Relaxed structures: P4/nmm BiOF(001) on Fd-3m Si(110)

6 cells of BiOF(001) on 4 of Si(110), with [110] along [001]; the film is strained by +3.0% and −2.9% in the plane and +0.3% along its normal. The learned potential PET-MAD placed the film on the substrate, for up to three pairs of terminations. DFT then relaxed up to 6 Å on each side of the interface, with the rest of the substrate held and the rest of the film rigid, and the same atoms of each slab alone.

The interface (36 Bi, 36 F, 8 H, 36 O and 96 Si atoms), relaxed in r2SCAN+rVV10:
212
Lattice="0 5.431 0 -15.3612 0 0 0 0 56" pbc="T T F"
H -15.353 2.223 7.383
H -11.513 2.223 7.383
H -7.673 2.223 7.383
H -3.832 2.223 7.383
H -13.43 4.58 7.383
H -9.589 4.58 7.383
H -5.749 4.58 7.383
H -1.909 4.58 7.383
Si -13.434 0.02 8.598
Si -9.593 0.02 8.598
Si -5.753 0.02 8.598
Si -1.913 0.02 8.598
Si -15.353 1.355 8.6
Si -11.513 1.355 8.6
Si -7.672 1.355 8.6
Si -3.832 1.355 8.6
Si -15.355 2.723 10.499
Si -11.515 2.723 10.499
Si -7.675 2.723 10.499
Si -3.834 2.723 10.499
Si -13.434 4.077 10.498
Si -9.594 4.077 10.498
Si -5.754 4.077 10.498
Si -1.913 4.077 10.498
Si -13.439 0.004 12.413
Si -9.598 0.004 12.413
Si -5.758 0.004 12.413
Si -1.918 0.004 12.413
Si -15.357 1.359 12.411
Si -11.517 1.359 12.411
Si -7.677 1.359 12.411
Si -3.836 1.359 12.411
Si -11.521 2.716 14.326
Si -7.681 2.716 14.326
Si -3.84 2.716 14.326
Si 0 2.716 14.326
Si -13.441 4.073 14.326
Si -9.601 4.073 14.326
Si -5.76 4.073 14.326
Si -1.92 4.073 14.326
Si -13.441 0 16.246
Si -9.601 0 16.246
Si -5.76 0 16.246
Si -1.92 0 16.246
Si -11.521 1.358 16.246
Si -7.681 1.358 16.246
Si -3.84 1.358 16.246
Si 0 1.358 16.246
Si -11.521 2.716 18.166
Si -7.681 2.716 18.166
Si -3.84 2.716 18.166
Si 0 2.716 18.166
Si -13.441 4.073 18.166
Si -9.601 4.073 18.166
Si -5.76 4.073 18.166
Si -1.92 4.073 18.166
Si -13.441 0 20.087
Si -9.601 0 20.087
Si -5.76 0 20.087
Si -1.92 0 20.087
Si -11.521 1.358 20.087
Si -7.681 1.358 20.087
Si -3.84 1.358 20.087
Si 0 1.358 20.087
Si -11.521 2.716 22.007
Si -7.681 2.716 22.007
Si -3.84 2.716 22.007
Si 0 2.716 22.007
Si -13.441 4.073 22.007
Si -9.601 4.073 22.007
Si -5.76 4.073 22.007
Si -1.92 4.073 22.007
Si -13.441 0 23.927
Si -9.601 0 23.927
Si -5.76 0 23.927
Si -1.92 0 23.927
Si -11.521 1.358 23.927
Si -7.681 1.358 23.927
Si -3.84 1.358 23.927
Si 0 1.358 23.927
Si -15.329 2.738 25.824
Si -11.501 2.732 25.839
Si -3.855 2.73 25.821
Si -1.912 4.044 25.817
Si -7.675 2.687 25.872
Si -13.413 4.101 25.872
Si -9.577 4.084 25.874
Si -5.776 4.084 25.888
Si -1.901 0.017 27.694
Si -3.842 1.314 27.684
Si -15.345 1.354 27.716
Si -13.424 0.016 27.815
Si -11.496 1.352 27.767
Si -7.665 1.361 27.823
Si -9.592 5.417 27.824
Si -5.763 5.403 27.864
Si -11.434 3.142 29.238
Si -15.218 2.829 29.511
Si -3.874 2.774 29.483
Si -1.883 4.044 29.555
Si -7.674 2.692 29.72
Si -5.754 4.055 29.82
Si -13.406 4.237 29.843
Si -9.484 4.173 29.853
F -3.847 1.791 30.856
F -15.207 1.937 30.956
F -1.9 4.981 30.968
F -12.023 0.354 32.101
F -7.177 0.253 32.162
F -9.746 2.486 32.22
Bi -4.827 5.319 32.544
Bi -7.296 2.649 32.744
Bi -9.71 0.05 32.77
Bi -1.998 2.641 32.784
Bi -14.618 5.348 32.753
Bi -12.097 2.668 32.862
O -3.291 4.062 33.779
O -0.688 3.94 33.91
O -0.727 1.251 33.959
O -13.548 1.408 34.01
O -3.256 1.411 34.018
O -5.828 4.138 34.047
O -5.831 1.414 34.082
O -13.5 4.089 34.067
O -10.955 4.107 34.149
O -8.415 4.108 34.123
O -8.416 1.387 34.222
O -11.005 1.44 34.294
Bi -7.072 0.019 35.341
Bi -2.072 0.06 35.274
Bi -4.589 2.707 35.294
Bi -14.831 2.626 35.35
Bi -9.643 2.785 35.446
Bi -12.208 5.383 35.459
F -14.902 0.202 36.182
F -4.421 0.233 36.194
F -1.893 2.35 36.192
F -6.955 2.801 36.252
F -12.376 2.943 36.268
F -9.881 5.367 36.307
F -12.226 0.008 38.116
F -7.105 0.008 38.116
F -1.985 0.008 38.116
F -14.786 2.723 38.116
F -9.665 2.723 38.116
F -4.545 2.723 38.116
Bi -14.786 0.012 38.969
Bi -9.665 0.012 38.969
Bi -4.545 0.012 38.969
Bi -12.225 2.728 38.969
Bi -7.105 2.728 38.969
Bi -1.985 2.728 38.969
O -13.507 1.368 40.267
O -10.947 1.366 40.266
O -8.386 1.368 40.267
O -5.826 1.366 40.266
O -3.266 1.368 40.267
O -0.706 1.366 40.266
O -13.507 4.082 40.266
O -10.947 4.084 40.267
O -8.386 4.082 40.266
O -5.826 4.084 40.267
O -3.266 4.082 40.266
O -0.706 4.084 40.267
Bi -12.223 0.014 41.566
Bi -7.103 0.014 41.566
Bi -1.983 0.014 41.566
Bi -14.784 2.729 41.566
Bi -9.663 2.729 41.566
Bi -4.543 2.729 41.566
F -14.787 0.006 42.42
F -9.666 0.006 42.42
F -4.546 0.006 42.42
F -12.227 2.722 42.42
F -7.106 2.722 42.42
F -1.986 2.722 42.42
F -12.195 0 44.296
F -7.075 0 44.296
F -1.955 0 44.296
F -14.756 2.716 44.296
F -9.635 2.716 44.296
F -4.515 2.716 44.296
Bi -14.826 0.021 45.17
Bi -9.706 0.021 45.17
Bi -4.585 0.021 45.17
Bi -12.266 2.736 45.17
Bi -7.145 2.736 45.17
Bi -2.025 2.736 45.17
O -13.518 1.373 46.454
O -10.964 1.373 46.458
O -8.397 1.373 46.454
O -5.844 1.373 46.458
O -3.277 1.373 46.454
O -0.724 1.373 46.458
O -13.525 4.088 46.458
O -10.957 4.088 46.454
O -8.404 4.088 46.458
O -5.837 4.088 46.454
O -3.284 4.088 46.458
O -0.717 4.088 46.454
Bi -14.894 2.699 47.76
Bi -9.773 2.699 47.76
Bi -4.653 2.699 47.76
Bi -12.334 5.414 47.76
Bi -7.213 5.414 47.76
Bi -2.093 5.414 47.76
F -14.611 0.094 48.574
F -9.491 0.094 48.574
F -4.371 0.094 48.574
F -12.051 2.809 48.574
F -6.931 2.809 48.574
F -1.81 2.809 48.574

The strained slab of P4/nmm BiOF(001) alone (36 Bi, 36 F and 36 O atoms), relaxed in r2SCAN+rVV10:
108
Lattice="0 5.431 0 -15.3612 0 0 0 0 30.24" pbc="T T F"
F -12.08 0.229 6.827
F -6.96 0.229 6.826
F -1.84 0.228 6.82
F -14.609 2.344 6.833
F -9.486 2.344 6.825
F -4.365 2.339 6.824
Bi -14.78 0.014 7.646
Bi -9.659 0.015 7.648
Bi -4.538 0.013 7.648
Bi -12.233 2.534 7.641
Bi -7.11 2.534 7.64
Bi -1.993 2.531 7.643
O -13.457 3.98 8.914
O -10.893 4.008 8.915
O -8.337 3.979 8.916
O -5.772 4.009 8.917
O -3.213 3.982 8.916
O -0.655 4.01 8.916
O -13.456 1.262 8.973
O -10.893 1.295 8.97
O -8.335 1.265 8.974
O -5.769 1.294 8.97
O -3.217 1.26 8.975
O -0.65 1.292 8.97
Bi -14.757 2.718 10.237
Bi -9.636 2.719 10.239
Bi -4.514 2.72 10.239
Bi -12.19 5.268 10.236
Bi -7.069 5.27 10.237
Bi -1.948 5.27 10.24
F -12.137 2.839 11.105
F -7.018 2.836 11.098
F -1.895 2.835 11.099
F -14.711 5.144 11.112
F -9.594 5.149 11.11
F -4.473 5.146 11.11
F -14.729 2.638 12.997
F -9.608 2.638 12.997
F -4.488 2.638 12.997
F -12.168 5.354 12.997
F -7.048 5.354 12.997
F -1.927 5.354 12.997
Bi -12.168 2.643 13.85
Bi -7.048 2.643 13.85
Bi -1.927 2.643 13.85
Bi -14.728 5.358 13.85
Bi -9.608 5.358 13.85
Bi -4.487 5.358 13.85
O -13.45 1.283 15.148
O -10.889 1.281 15.147
O -8.329 1.283 15.148
O -5.769 1.281 15.147
O -3.209 1.283 15.148
O -0.648 1.281 15.147
O -13.449 3.997 15.147
O -10.889 3.999 15.148
O -8.329 3.997 15.147
O -5.769 3.999 15.148
O -3.209 3.997 15.147
O -0.648 3.999 15.148
Bi -14.726 2.644 16.447
Bi -9.606 2.644 16.447
Bi -4.486 2.644 16.447
Bi -12.166 5.36 16.447
Bi -7.046 5.36 16.447
Bi -1.925 5.36 16.447
F -12.169 2.636 17.301
F -7.049 2.636 17.301
F -1.929 2.636 17.301
F -14.73 5.352 17.301
F -9.609 5.352 17.301
F -4.489 5.352 17.301
F -14.698 2.631 19.177
F -9.578 2.631 19.177
F -4.457 2.631 19.177
F -12.138 5.346 19.177
F -7.018 5.346 19.177
F -1.897 5.346 19.177
Bi -12.208 2.651 20.051
Bi -7.088 2.651 20.051
Bi -1.968 2.651 20.051
Bi -14.769 5.367 20.051
Bi -9.648 5.367 20.051
Bi -4.528 5.367 20.051
O -13.46 1.288 21.335
O -10.907 1.288 21.339
O -8.34 1.288 21.335
O -5.787 1.288 21.339
O -3.22 1.288 21.335
O -0.666 1.288 21.339
O -13.467 4.003 21.339
O -10.9 4.003 21.335
O -8.347 4.003 21.339
O -5.78 4.003 21.335
O -3.227 4.003 21.339
O -0.659 4.003 21.335
Bi -14.836 2.614 22.64
Bi -9.716 2.614 22.64
Bi -4.596 2.614 22.64
Bi -12.276 5.329 22.64
Bi -7.156 5.329 22.64
Bi -2.035 5.329 22.64
F -14.554 0.009 23.455
F -9.434 0.009 23.455
F -4.313 0.009 23.455
F -11.994 2.724 23.455
F -6.873 2.724 23.455
F -1.753 2.724 23.455
